Relaxed structures from a DFT study of interstitial O near the interface of Si4O5N2 on Si(001)

They can include metastable forms and reference structures, such as a clean host or a free molecule. Learned potentials proposed many of the starting structures, and made any amorphous part.

A periodic cell (H6N22O55Si154, charge +1, net moment 1 μB), relaxed in HSE06:
237
Lattice="11.5491 0 0 0 11.5491 0 -0.5436 -0.5228 28.8671" pbc="T T T"
O 10.889 7.272 0.142
Si 9.211 4.046 0.302
O 0.418 11.218 0.345
O 3.317 11.274 0.385
O 5.15 6.032 0.588
Si 10.326 11.231 0.568
Si 4.963 11.251 0.642
Si 2.162 3.567 0.662
Si 4.579 7.545 0.651
O 9.323 2.532 0.811
Si 5.151 3.286 0.779
Si 9.444 7.392 0.975
Si 2.28 7.561 1.037
Si 1.857 11.292 1.158
O 5.564 8.064 1.841
Si 9.574 1.453 2.008
Si 5.455 5.222 2.018
Si 9.559 9.453 2.008
Si 5.491 1.469 2.131
Si 1.811 5.506 2.066
Si 1.832 1.798 2.237
Si 9.381 5.455 2.172
Si 5.554 9.642 2.314
Si 1.835 9.369 2.435
Si 7.56 1.607 3.347
Si 7.399 5.53 3.389
Si 11.393 5.503 3.414
Si 7.624 9.589 3.429
Si 11.393 1.787 3.49
Si 3.663 5.533 3.524
Si 3.7 1.696 3.624
Si 11.348 9.393 3.552
Si 3.71 9.527 3.771
Si 7.503 3.592 4.743
Si 7.505 7.531 4.707
Si 11.357 7.427 4.83
Si 11.375 11.375 4.838
Si 3.704 3.652 4.927
Si 11.38 3.668 4.883
Si 3.712 7.471 4.904
Si 7.558 11.393 4.892
Si 3.648 11.418 5.066
Si 9.405 7.484 6.146
Si 5.651 3.627 6.224
Si 1.753 3.655 6.248
Si 9.414 3.66 6.176
Si 1.738 7.487 6.199
Si 5.655 7.503 6.201
Si 9.475 11.396 6.226
Si 1.681 11.387 6.283
Si 5.64 11.368 6.269
Si 9.445 9.429 7.525
Si 1.726 1.748 7.621
Si 5.625 1.729 7.611
Si 9.455 1.757 7.585
Si 1.753 5.59 7.597
Si 5.647 5.578 7.566
Si 9.421 5.587 7.552
Si 1.719 9.425 7.554
Si 5.611 9.422 7.579
Si 3.678 1.722 8.931
Si 3.703 5.6 8.931
Si 11.355 5.602 8.932
Si 3.648 9.448 8.894
Si 7.538 9.454 8.922
Si 11.357 9.451 8.91
Si 7.537 1.726 8.954
Si 11.365 1.749 8.965
Si 7.535 5.598 8.957
Si 3.681 3.646 10.268
Si -0.172 3.668 10.295
Si 7.52 3.652 10.279
Si 7.529 7.549 10.287
Si -0.171 7.556 10.277
Si 3.657 7.557 10.273
Si 3.658 11.348 10.289
Si -0.173 11.357 10.312
Si 7.523 11.358 10.325
Si 1.768 3.637 11.638
Si 9.438 3.621 11.614
Si 5.597 3.66 11.63
Si 5.582 7.638 11.618
Si 9.462 7.588 11.63
Si 1.76 -0.195 11.69
Si 5.564 -0.185 11.664
Si 9.457 -0.178 11.68
Si 1.742 7.536 11.664
Si 9.481 5.593 12.833
Si 5.53 5.67 12.841
Si 5.56 1.738 13.014
Si 9.442 1.74 13.048
Si 1.75 5.566 12.961
Si 1.742 1.735 13.055
Si 1.798 9.442 13.083
Si 5.612 9.504 13.113
Si 9.445 9.477 13.074
Si 7.512 5.76 14.028
Si -0.218 5.424 14.247
Si 3.689 5.656 14.303
Si -0.188 1.699 14.436
Si 7.479 1.709 14.376
Si 3.668 1.798 14.431
Si -0.16 9.409 14.403
Si 3.707 9.446 14.526
Si 7.552 9.616 14.515
Si 7.323 3.847 15.27
Si -0.131 7.349 15.523
Si 7.525 7.531 15.57
Si 3.603 3.794 15.736
Si -0.192 -0.238 15.805
Si 3.724 -0.11 15.811
Si -0.272 3.606 15.827
Si 3.733 7.456 15.858
Si 7.612 -0.02 16.056
Si 9.053 3.851 16.745
Si 5.616 4.44 16.778
Si 9.475 7.062 16.767
Si 5.778 6.79 16.936
Si 1.684 6.866 16.916
Si 1.737 0.19 17.015
H 1.72 1.69 16.988
Si 1.695 4.363 17.056
Si 5.562 -0.037 17.312
N 9.274 5.415 17.412
Si 9.675 -0.035 17.479
O 8.279 2.745 17.754
O 1.387 7.833 18.212
O 5.341 10.119 18.201
O 6.027 3.95 18.319
N 5.628 1.35 18.417
N 9.745 7.627 18.395
O 9.472 10.224 18.433
O 10.222 1.115 18.542
O 1.96 3.709 18.54
O 6.282 6.976 18.486
Si 6.881 2.598 18.592
Si 9.675 6.008 18.949
Si 1.828 -0.044 19.353
Si 9.376 8.935 19.403
O 11.105 5.452 19.46
Si 4.412 9.951 19.549
N 3.542 -0.094 19.601
O 3.408 8.675 19.561
Si 1.803 8.375 19.671
Si 4.518 1.33 19.783
N 1.026 1.492 19.943
Si 7.121 7.081 19.875
Si 10.851 1.317 20.048
Si 1.9 3.046 20.024
N 7.786 8.683 19.993
N 1.176 9.991 20.023
O 7.383 2.334 20.094
N 8.461 5.942 20.125
N 3.462 2.532 20.559
O 1.342 7.109 20.661
O 10.37 9.02 20.732
O 7.543 -0.278 20.785
Si 0.423 5.718 20.811
O 5.404 9.724 20.8
O 10.602 -0.02 20.906
O 10.131 2.478 20.926
H 6.116 6.865 20.918
O 1.299 4.307 20.959
Si 7.008 9.768 21.047
Si 7.025 1.202 21.22
Si -0.104 10.182 21.16
N 5.347 1.171 21.325
Si 8.991 5.67 21.734
N 10.726 5.915 22.02
H 2.885 0.535 22.077
Si 3.864 1.623 22.061
O 8.623 4.174 22.216
Si 9.222 2.68 22.279
O 7.953 1.676 22.45
O 8.064 6.716 22.556
O 7.322 9.305 22.578
O 0.556 10.349 22.641
Si 7.21 7.863 23.302
O 5.619 7.504 23.35
O 3.949 2.055 23.632
O 10.096 2.455 23.607
H 1.251 4.811 23.691
Si 10.934 6.218 23.707
O 10.768 7.793 24.092
Si 1.004 10.901 24.125
O 2.504 -0.045 24.346
H 7.059 4.419 24.328
N 0.848 5.532 24.273
O 3.221 8.175 24.327
O 9.619 5.583 24.437
O 0.029 0.556 24.548
Si 4.694 7.586 24.672
Si 3.57 1.056 24.898
N 7.806 7.809 24.906
Si 10.507 1.679 24.957
N 7.076 5.014 25.143
N 0.869 9.523 25.123
O 4.569 6.096 25.337
Si 8.355 6.147 25.286
O 4.893 0.293 25.437
Si 10.9 8.797 25.364
Si 2.194 8.555 25.541
O 9.778 9.945 25.492
O 9.287 0.956 25.745
N 5.367 8.677 25.826
O -0.407 2.793 25.933
Si 1.341 5.61 25.921
Si 7.049 8.89 26.036
O 3.005 1.975 26.106
Si 5.695 5.212 26.128
N 7.279 10.615 26.062
O 1.83 7.12 26.202
Si 8.916 11.041 26.332
O 2.424 4.491 26.362
Si 5.923 -0.028 26.665
N 5.03 3.742 26.747
O 10.905 7.96 26.742
O 2.948 9.422 26.666
N 8.849 6.241 26.904
Si 3.357 3.319 26.969
N -0.001 5.317 26.951
Si 4.443 9.146 27.179
O 6.457 1.377 27.283
Si -0.404 3.683 27.272
O 6.253 6.119 27.367
Si 10.443 6.548 27.396
O 7.435 8.433 27.556
Si 6.017 2.837 27.862
Si 7.599 6.842 27.909
N 5.094 10.58 27.898
O 9.217 10.952 27.933
O 9.747 3.76 28.023
O 0.568 2.922 28.308
O 7.29 3.7 28.342
O 4.354 7.95 28.252
H 1.189 7.278 28.561
N 3.132 2.989 28.694

A periodic cell (H6N22O54Si154), relaxed in r2SCAN:
236
Lattice="11.5491 0 0 0 11.5491 0 -0.5436 -0.5228 28.8671" pbc="T T T"
Si 8.927 3.973 0.067
O 10.906 7.283 0.174
O 0.424 11.23 0.301
O 3.32 11.285 0.341
Si 10.333 11.24 0.547
O 5.116 6.03 0.577
Si 4.569 7.555 0.627
Si 4.965 11.263 0.636
O 9.217 2.512 0.71
Si 2.147 3.588 0.667
Si 5.183 3.311 0.794
Si 9.449 7.409 1.005
Si 2.272 7.59 1.013
Si 1.862 11.31 1.133
O 5.561 8.068 1.815
Si 9.543 1.482 1.942
Si 5.422 5.242 2.03
Si 9.288 5.389 2.034
Si 1.794 5.532 2.036
Si 9.563 9.477 2.007
Si 5.49 1.478 2.115
Si 1.828 1.809 2.21
Si 5.551 9.652 2.289
Si 1.834 9.398 2.409
Si 7.555 1.621 3.328
Si 11.327 5.483 3.325
Si 11.369 1.806 3.438
Si 7.38 5.543 3.362
Si 7.616 9.601 3.414
Si 3.63 5.558 3.523
Si 11.353 9.402 3.54
Si 3.691 1.71 3.608
Si 3.71 9.537 3.752
Si 7.49 3.605 4.723
Si 7.497 7.539 4.688
Si 11.363 3.679 4.838
Si 11.323 7.413 4.776
Si 11.358 11.397 4.805
Si 3.689 3.664 4.907
Si 3.696 7.491 4.893
Si 7.548 11.407 4.875
Si 3.637 11.432 5.042
Si 9.397 7.487 6.129
Si 5.636 3.64 6.208
Si 1.731 3.665 6.223
Si 9.405 3.669 6.154
Si 1.709 7.482 6.168
Si 5.643 7.508 6.186
Si 9.468 11.405 6.208
Si 1.667 11.399 6.257
Si 5.627 11.379 6.253
Si 9.411 5.592 7.54
Si 1.692 9.429 7.523
Si 9.436 9.435 7.51
Si 5.616 1.739 7.596
Si 1.711 1.758 7.601
Si 9.445 1.765 7.57
Si 1.739 5.596 7.58
Si 5.642 5.586 7.557
Si 5.603 9.43 7.563
Si 3.666 1.73 8.916
Si 7.528 1.735 8.944
Si 3.69 5.603 8.919
Si 11.346 5.603 8.925
Si 3.629 9.449 8.87
Si 7.529 9.458 8.911
Si 11.348 9.454 8.902
Si 11.357 1.755 8.955
Si 7.527 5.599 8.952
Si -0.183 -0.187 10.307
Si 7.517 -0.186 10.317
Si 3.676 3.65 10.263
Si -0.182 3.671 10.294
Si 7.515 3.655 10.279
Si -0.181 7.559 10.273
Si 3.649 7.563 10.262
Si 7.524 7.554 10.283
Si 3.647 11.35 10.272
Si 1.762 3.638 11.637
Si 9.431 3.623 11.618
Si 5.59 3.663 11.63
Si 5.575 7.638 11.612
Si 9.456 7.586 11.63
Si 1.755 -0.193 11.683
Si 5.554 -0.183 11.655
Si 9.448 -0.176 11.68
Si 1.736 7.536 11.661
Si 9.473 5.594 12.842
Si 5.53 5.674 12.849
Si 5.556 1.736 13.014
Si 1.746 5.565 12.966
Si 1.738 1.735 13.057
Si 9.436 1.741 13.055
Si 1.794 9.444 13.081
Si 5.608 9.505 13.11
Si 9.442 9.477 13.076
Si 7.509 5.76 14.043
Si -0.223 5.422 14.251
Si 3.686 5.656 14.31
Si -0.192 1.695 14.44
Si 7.474 1.709 14.382
Si 3.667 1.797 14.434
Si -0.161 9.408 14.405
Si 3.705 9.446 14.527
Si 7.55 9.611 14.516
Si 7.322 3.844 15.286
Si -0.133 7.349 15.528
Si 7.524 7.534 15.591
Si 3.604 3.792 15.749
Si -0.191 -0.244 15.816
Si 3.73 -0.112 15.816
Si -0.272 3.599 15.837
Si 3.728 7.46 15.872
Si 7.619 -0.026 16.062
Si 9.06 3.847 16.751
Si 5.616 4.435 16.798
Si 9.481 7.069 16.779
Si 5.773 6.789 16.95
Si 1.678 6.865 16.925
Si 1.743 0.173 17.024
H 1.728 1.672 17.031
Si 1.694 4.36 17.065
Si 5.576 -0.048 17.311
N 9.277 5.415 17.421
Si 9.679 -0.042 17.49
O 8.297 2.746 17.78
O 1.366 7.831 18.225
O 5.353 10.104 18.207
O 6.035 3.949 18.347
N 5.647 1.337 18.432
N 9.768 7.622 18.417
O 6.274 6.968 18.509
O 9.483 10.224 18.466
O 10.229 1.111 18.558
Si 6.895 2.595 18.609
O 1.966 3.706 18.555
Si 9.688 5.996 18.956
Si 1.835 -0.057 19.358
Si 9.387 8.926 19.424
O 11.117 5.43 19.473
N 3.551 -0.108 19.616
O 3.409 8.659 19.563
Si 4.418 9.935 19.55
Si 1.8 8.366 19.681
Si 4.532 1.315 19.792
Si 7.126 7.064 19.888
N 1.036 1.482 19.961
Si 1.911 3.035 20.035
N 7.794 8.666 20.007
N 1.175 9.982 20.036
Si 10.859 1.313 20.061
O 7.396 2.331 20.116
N 8.472 5.926 20.134
N 3.478 2.525 20.567
O 1.348 7.097 20.678
O 7.556 -0.289 20.785
Si 0.434 5.7 20.827
O 10.371 9.012 20.767
O 5.408 9.708 20.808
O 10.605 -0.019 20.934
O 10.142 2.489 20.93
H 6.132 6.845 20.939
O 1.313 4.29 20.982
Si 7.014 9.757 21.053
Si 7.042 1.19 21.235
Si -0.097 10.178 21.179
N 5.362 1.154 21.343
Si 9.002 5.658 21.744
N 10.738 5.89 22.041
H 2.892 0.536 22.093
Si 3.878 1.62 22.071
O 8.614 4.167 22.235
Si 9.237 2.679 22.289
O 7.982 1.654 22.466
O 8.087 6.714 22.568
O 7.32 9.302 22.59
O 0.586 10.341 22.653
Si 7.224 7.855 23.312
O 5.635 7.468 23.364
O 3.961 2.069 23.637
O 10.132 2.479 23.609
H 1.223 4.728 23.748
Si 10.954 6.192 23.729
O 10.799 7.773 24.11
Si 1.036 10.898 24.136
N 0.859 5.49 24.305
O 3.225 8.137 24.338
O 2.537 -0.047 24.373
H 7.076 4.435 24.366
O 0.058 0.56 24.536
O 9.633 5.571 24.465
Si 4.71 7.573 24.688
Si 3.599 1.07 24.912
N 7.829 7.817 24.912
Si 10.546 1.69 24.954
N 0.889 9.52 25.131
N 7.109 5.019 25.191
Si 8.381 6.16 25.316
O 4.936 0.324 25.437
O 4.601 6.099 25.399
Si 10.917 8.8 25.369
O 9.797 9.957 25.457
Si 2.2 8.534 25.553
O 9.312 0.973 25.728
N 5.381 8.695 25.806
O -0.339 2.786 25.934
Si 1.338 5.579 25.963
Si 7.061 8.915 26.022
N 7.296 10.636 26.035
O 3.043 1.998 26.113
Si 5.731 5.213 26.186
O 1.81 7.104 26.214
Si 8.934 11.053 26.307
O 2.459 4.499 26.411
Si 5.954 -0.005 26.678
O 2.961 9.413 26.664
N 5.102 3.744 26.815
O 10.914 7.989 26.766
N 8.865 6.284 26.933
Si 3.412 3.324 27.006
N -0.032 5.303 26.979
Si 4.463 9.155 27.172
O 6.505 1.378 27.323
Si -0.498 3.671 27.277
Si 10.46 6.576 27.428
O 6.308 6.076 27.453
O 7.422 8.47 27.552
O 9.527 3.656 27.797
Si 6.19 2.883 27.941
Si 7.623 6.896 27.948
N 5.11 10.589 27.888
O 9.226 10.949 27.903
O 4.388 7.926 28.208
O 0.441 2.972 28.393
H 1.189 7.32 28.535
N 3.139 2.978 28.701

A periodic cell (H12N44O109Si308), relaxed in HSE06:
473
Lattice="11.5491 11.5491 0 -11.5491 11.5491 0 -0.5436 -0.5228 28.8671" pbc="T T T"
O -0.641 18.859 0.134
O -0.648 7.256 0.168
O 0.413 11.232 0.34
O -11.15 11.349 0.324
Si -2.326 15.641 0.325
O -8.237 11.31 0.358
O 3.31 11.286 0.359
Si 10.306 11.418 0.515
Si -2.254 3.803 0.561
O 5.165 6.035 0.598
Si -1.224 11.242 0.584
Si 4.953 11.244 0.637
Si -6.594 11.259 0.646
O 5.141 17.586 0.6
Si 2.206 3.563 0.665
Si 4.58 7.541 0.666
Si -6.975 7.551 0.665
Si 2.159 15.128 0.673
Si -6.346 14.846 0.808
Si 5.137 14.841 0.815
O -2.207 14.135 0.852
Si -2.091 7.37 1.01
Si 2.283 7.574 1.046
Si -2.082 19.035 0.97
Si 2.277 19.132 1.039
Si -9.699 11.346 1.14
Si 1.857 11.306 1.155
O -5.983 8.074 1.845
Si 9.569 13.321 1.821
O 5.56 8.07 1.853
Si 1.806 5.514 2.049
Si -1.987 9.455 2.014
Si 9.563 9.587 1.971
Si -1.969 13.022 2.024
Si -6.078 16.785 2.038
Si 5.453 16.784 2.036
Si -6.049 13.018 2.136
Si 5.477 13.015 2.128
Si 1.805 17.076 2.058
Si -2.164 5.453 2.236
Si -9.699 13.374 2.242
Si 1.835 13.356 2.23
Si -2.169 17.09 2.171
Si -6.003 9.659 2.305
Si 5.548 9.657 2.304
Si 1.839 9.394 2.429
Si 1.821 20.966 2.397
Si 7.58 13.257 3.26
Si -0.187 1.847 3.418
Si -0.141 5.534 3.441
Si -4.161 5.571 3.416
Si -3.931 9.612 3.423
Si 7.628 9.633 3.4
Si -3.986 13.176 3.355
Si -4.142 17.121 3.4
Si -0.158 17.086 3.413
Si 3.661 5.551 3.52
Si -0.149 13.352 3.496
Si 3.655 17.107 3.528
Si -0.207 20.988 3.526
Si -0.192 9.41 3.555
Si -7.838 13.268 3.635
Si 3.695 13.26 3.63
Si 3.714 9.547 3.77
Si -7.853 9.555 3.75
Si -4.05 7.571 4.718
Si 7.51 7.578 4.703
Si -4.038 15.168 4.741
Si 7.496 15.175 4.742
Si -0.184 7.46 4.842
Si -0.168 11.394 4.839
Si 11.366 11.435 4.788
Si 7.583 11.47 4.82
Si -0.198 19.021 4.811
Si -0.165 3.682 4.873
Si 3.712 7.494 4.895
Si -3.989 11.412 4.893
Si -7.839 15.224 4.925
Si -0.168 15.242 4.874
Si 3.701 15.22 4.92
Si 3.702 19.055 4.891
Si -7.902 11.439 5.057
Si 3.647 11.44 5.062
Si -2.139 19.062 6.141
Si -2.134 3.683 6.168
Si 1.755 3.668 6.244
Si -5.907 7.534 6.2
Si -2.141 7.506 6.15
Si 1.748 7.509 6.205
Si 5.657 7.532 6.192
Si -2.069 11.414 6.224
Si 5.663 11.414 6.227
Si 9.478 11.432 6.193
Si -5.893 15.206 6.221
Si -2.13 15.231 6.175
Si 1.751 15.228 6.245
Si 5.644 15.201 6.222
Si 1.732 19.066 6.188
Si -9.878 11.423 6.254
Si -5.911 11.388 6.265
Si 1.686 11.404 6.286
Si -2.101 9.45 7.529
Si 9.446 9.466 7.507
Si -2.125 17.163 7.548
Si 1.709 21.01 7.533
Si 1.729 1.766 7.617
Si -2.127 5.608 7.551
Si 1.754 5.607 7.592
Si -5.939 9.448 7.581
Si 1.723 9.447 7.557
Si 5.626 9.465 7.552
Si -5.92 13.302 7.603
Si -2.092 13.325 7.584
Si 1.726 13.319 7.617
Si 5.629 13.3 7.601
Si 9.456 13.327 7.575
Si -5.892 17.157 7.562
Si 1.751 17.168 7.587
Si 5.648 17.154 7.561
Si -0.19 5.619 8.931
Si 3.707 5.618 8.924
Si -7.91 9.475 8.882
Si -4.009 9.473 8.923
Si -0.184 9.468 8.913
Si 3.663 9.477 8.88
Si 7.544 9.479 8.91
Si -7.867 13.29 8.926
Si 3.681 13.29 8.924
Si 7.539 13.296 8.947
Si -0.191 17.171 8.929
Si 3.701 17.17 8.924
Si -0.191 21.026 8.9
Si -0.182 1.769 8.959
Si -4.014 5.616 8.954
Si -4.011 13.295 8.951
Si -0.181 13.317 8.965
Si -4.009 17.167 8.956
Si -4.025 3.67 10.278
Si -0.171 3.685 10.295
Si -7.892 7.582 10.264
Si -4.016 7.567 10.288
Si -0.17 7.573 10.279
Si 3.667 7.582 10.261
Si 7.535 7.574 10.281
Si -11.722 11.378 10.31
Si -7.888 11.368 10.285
Si -4.022 11.377 10.326
Si -0.171 11.376 10.315
Si 3.663 11.369 10.285
Si 7.527 11.378 10.321
Si -7.86 15.213 10.265
Si -4.022 15.22 10.279
Si -0.17 15.236 10.296
Si 3.687 15.214 10.263
Si -0.172 19.13 10.27
Si -2.108 3.638 11.614
Si 1.774 3.652 11.635
Si -2.084 7.6 11.631
Si -5.966 7.654 11.611
Si 5.588 7.654 11.611
Si -5.946 15.224 11.628
Si -2.107 15.187 11.616
Si 1.774 15.201 11.635
Si 5.601 15.225 11.626
Si -2.084 19.153 11.625
Si 1.751 7.552 11.656
Si -9.786 11.372 11.684
Si -5.983 11.38 11.663
Si -2.089 11.387 11.684
Si 1.766 11.37 11.686
Si 5.569 11.382 11.661
Si 9.459 11.388 11.681
Si 1.744 19.101 11.656
Si -2.063 5.607 12.836
Si -6.01 5.687 12.839
Si 5.542 5.687 12.84
Si -2.063 17.159 12.833
Si 1.759 5.582 12.96
Si -5.982 13.301 13.015
Si 5.566 13.303 13.014
Si 1.756 17.13 12.959
Si -2.103 1.757 13.051
Si -9.747 9.457 13.077
Si -5.932 9.518 13.112
Si -2.1 9.489 13.076
Si 1.802 9.456 13.08
Si 5.618 9.519 13.11
Si 9.449 9.49 13.073
Si -9.801 13.299 13.055
Si -2.102 13.306 13.053
Si 1.748 13.299 13.055
Si -4.031 5.772 14.026
Si -4.029 17.321 14.026
Si -0.21 5.438 14.243
Si -0.211 16.986 14.242
Si 3.699 5.669 14.298
Si 3.697 17.218 14.298
Si -0.182 1.71 14.433
Si -0.152 9.419 14.399
Si -4.066 13.272 14.376
Si -0.182 13.258 14.435
Si 7.483 13.274 14.374
Si -7.874 13.359 14.429
Si 3.674 13.36 14.429
Si -0.152 20.967 14.395
Si -7.837 9.456 14.522
Si 3.713 9.457 14.522
Si -3.992 9.624 14.514
Si 7.557 9.625 14.511
Si -4.221 3.862 15.274
Si -4.22 15.41 15.272
Si -0.124 7.36 15.524
Si -0.123 18.909 15.522
Si -4.017 7.54 15.574
Si -4.016 19.09 15.572
Si 3.605 3.808 15.735
Si 3.603 15.357 15.735
Si -0.269 3.616 15.825
Si -11.735 11.316 15.799
Si -0.188 11.317 15.806
Si -7.818 11.449 15.809
Si 3.73 11.451 15.808
Si -0.269 15.165 15.826
Si -7.808 7.466 15.859
Si 3.741 7.466 15.859
Si -3.932 11.539 16.056
Si 7.617 11.54 16.052
Si -2.488 3.863 16.741
Si -2.487 15.411 16.739
Si -2.066 7.076 16.765
Si -5.931 15.995 16.778
Si 5.616 15.997 16.778
Si -2.064 18.625 16.763
Si -5.764 6.797 16.936
Si 5.786 6.796 16.932
Si 1.693 6.874 16.913
Si 1.694 18.424 16.913
Si -9.805 11.746 17.009
Si 1.743 11.745 17.013
H -9.824 13.246 16.994
H 1.725 13.244 17.001
Si 1.698 4.374 17.051
Si 1.697 15.921 17.053
Si -5.979 11.517 17.308
Si 5.57 11.519 17.305
N -2.263 5.427 17.413
N -2.264 16.976 17.41
Si -1.873 11.519 17.476
Si 9.677 11.517 17.464
O -3.262 2.757 17.757
O -3.259 14.305 17.756
O 1.391 7.834 18.218
O -6.196 10.126 18.209
O 5.349 10.125 18.2
O 1.395 19.388 18.215
O -5.515 15.504 18.323
O 6.03 15.504 18.323
N -1.797 7.638 18.4
O -2.08 10.235 18.444
O 9.475 10.234 18.435
N -5.912 12.904 18.418
N 5.638 12.902 18.42
N -1.791 19.185 18.398
O -1.314 1.119 18.525
O 1.972 3.721 18.539
O -5.258 6.982 18.491
O 6.292 6.98 18.487
O -1.318 12.666 18.544
O 1.972 15.264 18.54
Si -4.658 14.152 18.59
Si 6.889 14.154 18.59
Si -1.862 6.018 18.947
Si -1.86 17.564 18.943
Si -9.71 11.511 19.345
Si 1.837 11.508 19.35
Si -2.168 8.943 19.409
Si -2.164 20.494 19.402
O -0.433 5.462 19.467
Si 4.42 9.955 19.544
O -0.431 17.005 19.459
O -8.133 8.681 19.567
O 3.415 8.679 19.561
Si -7.127 9.957 19.553
N -7.997 11.46 19.605
N 3.551 11.459 19.604
Si 1.81 8.378 19.674
Si 1.811 19.931 19.672
Si -7.021 12.884 19.782
Si 4.53 12.881 19.784
N 1.038 1.499 19.936
Si -4.417 7.081 19.876
N 1.036 13.045 19.944
Si -4.414 18.63 19.87
Si -0.687 1.325 20.027
Si 1.912 3.053 20.019
N -3.755 8.683 20.008
N 7.796 8.684 19.995
N -10.364 9.998 20.026
N 1.186 9.995 20.032
Si -0.688 12.868 20.046
Si 1.911 14.598 20.021
N -3.074 5.946 20.126
O -4.153 13.873 20.091
O 7.391 13.882 20.094
N -3.072 17.492 20.123
N -8.077 14.087 20.561
N 3.47 14.08 20.564
O 1.352 7.114 20.67
O -1.172 9.027 20.739
O 1.352 18.664 20.665
O -1.173 20.584 20.735
Si 0.435 5.721 20.817
O -6.14 9.724 20.809
O 5.41 9.725 20.797
O -3.998 11.263 20.814
O 7.55 11.268 20.797
Si 0.435 17.27 20.809
O -1.409 2.492 20.898
H -5.419 6.859 20.922
H 6.132 6.863 20.916
O -0.933 11.535 20.913
O 10.61 11.544 20.895
O -1.407 14.028 20.927
O 1.311 4.31 20.961
Si 7.012 9.763 21.049
O 1.313 15.86 20.96
Si -4.537 9.759 21.067
Si -0.094 10.186 21.168
Si -4.516 12.75 21.223
Si 7.037 12.752 21.221
Si -0.096 21.747 21.159
N -6.194 12.725 21.326
N 5.358 12.724 21.331
Si -2.543 5.67 21.732
Si -2.544 17.216 21.73
N -0.809 5.905 22.03
N -0.808 17.457 22.021
H -8.658 12.091 22.078
H 2.898 12.071 22.078
Si -7.676 13.177 22.063
Si 3.869 13.167 22.064
O -2.916 4.172 22.208
O -2.91 15.721 22.218
Si -2.305 2.684 22.259
Si -2.315 14.226 22.281
O 7.979 13.225 22.443
O -3.59 13.23 22.453
O -3.468 6.709 22.562
O -4.233 9.286 22.599
O 7.314 9.291 22.579
O -10.993 10.379 22.643
O -3.479 18.255 22.552
O 0.557 10.347 22.655
O 5.615 7.481 23.347
Si -4.325 7.841 23.323
Si 7.206 7.844 23.297
O -5.911 7.461 23.377
O -1.401 2.462 23.57
O -7.587 13.603 23.635
O 3.942 13.601 23.634
O -1.442 13.988 23.608
H 1.217 4.746 23.735
Si -0.611 6.194 23.721
H 1.288 16.371 23.683
Si -0.597 17.756 23.708
O -0.773 7.771 24.1
Si -10.534 10.912 24.132
Si 1.002 10.887 24.145
O -0.763 19.335 24.075
H -4.49 4.406 24.342
N 0.833 5.486 24.306
O -8.304 8.142 24.336
O 3.208 8.124 24.335
O -9.031 11.511 24.349
H -4.468 15.948 24.338
N 0.865 17.068 24.279
O -1.927 5.561 24.448
O 2.497 11.504 24.361
O -1.914 17.128 24.438
O 0.047 0.567 24.58
O 0.027 12.09 24.576
Si -6.834 7.551 24.701
Si 4.692 7.555 24.673
Si -1.057 1.679 24.936
N -3.725 7.78 24.928
Si -7.959 12.606 24.906
Si 3.569 12.605 24.906
N -3.743 19.342 24.898
Si -1.048 13.218 24.968
N 0.869 9.498 25.133
N -4.452 16.549 25.149
N 0.887 21.067 25.109
N -4.455 4.981 25.171
Si -3.181 6.116 25.315
O 4.585 6.067 25.34
Si -3.18 17.688 25.29
Si -0.635 20.343 25.344
O -6.949 6.065 25.38
Si -0.649 8.769 25.378
O -6.635 11.835 25.434
O 4.891 11.832 25.426
Si -9.339 8.547 25.538
O -1.763 9.925 25.515
O 9.784 9.938 25.451
Si 2.184 8.511 25.55
O 9.226 12.489 25.624
O -2.273 12.486 25.737
N -6.167 8.652 25.843
N 5.359 8.654 25.818
O -0.436 14.342 25.945
Si 1.367 17.149 25.929
O -0.507 2.778 25.973
Si 1.32 5.561 25.959
Si 7.04 8.873 26.02
N 7.263 10.594 26.023
Si -4.486 8.863 26.059
N -4.264 10.589 26.076
O -8.52 13.52 26.117
O 3.025 13.53 26.116
Si -5.832 16.744 26.14
Si -5.826 5.173 26.171
O 1.797 7.082 26.212
O 1.844 18.665 26.202
Si -2.631 11.026 26.346
Si 8.897 11.038 26.26
O 2.439 4.476 26.382
O 2.466 16.042 26.368
O -0.655 7.914 26.745
O -8.585 9.421 26.655
O 2.943 9.377 26.669
Si -5.617 11.509 26.674
Si 5.911 11.489 26.657
O -0.63 19.511 26.722
N -6.495 15.277 26.756
N 5.081 15.253 26.801
N -2.688 6.177 26.936
N -2.681 17.796 26.903
N -0.019 5.253 27.004
Si -8.169 14.859 26.996
Si 3.386 14.864 27
N 0.019 16.867 26.95
Si -7.097 9.138 27.189
Si 4.441 9.116 27.182
Si -0.408 3.611 27.346
O -5.077 12.913 27.287
O 6.452 12.872 27.304
Si -0.392 15.236 27.283
O -5.262 6.049 27.426
Si -1.101 6.51 27.429
O -5.272 17.666 27.365
Si -1.086 18.104 27.394
O 7.44 8.438 27.538
O -4.094 8.389 27.569
Si -3.926 6.803 27.949
N -6.449 10.573 27.901
N 5.087 10.553 27.887
O -2.338 10.961 27.944
O 9.221 11.022 27.853
Si 6.043 14.319 27.939
Si -5.503 14.379 27.874
Si -3.931 18.401 27.91
O -1.766 15.351 28.068
O 0.696 2.858 28.24
O -7.193 7.933 28.247
O 4.367 7.918 28.247
O -1.709 3.555 28.269
O 0.592 14.462 28.291
O -4.221 15.25 28.312
O -4.16 3.432 28.537
H 1.214 18.83 28.548
H 1.202 7.295 28.565
N -8.362 14.544 28.717
N 3.135 14.551 28.71
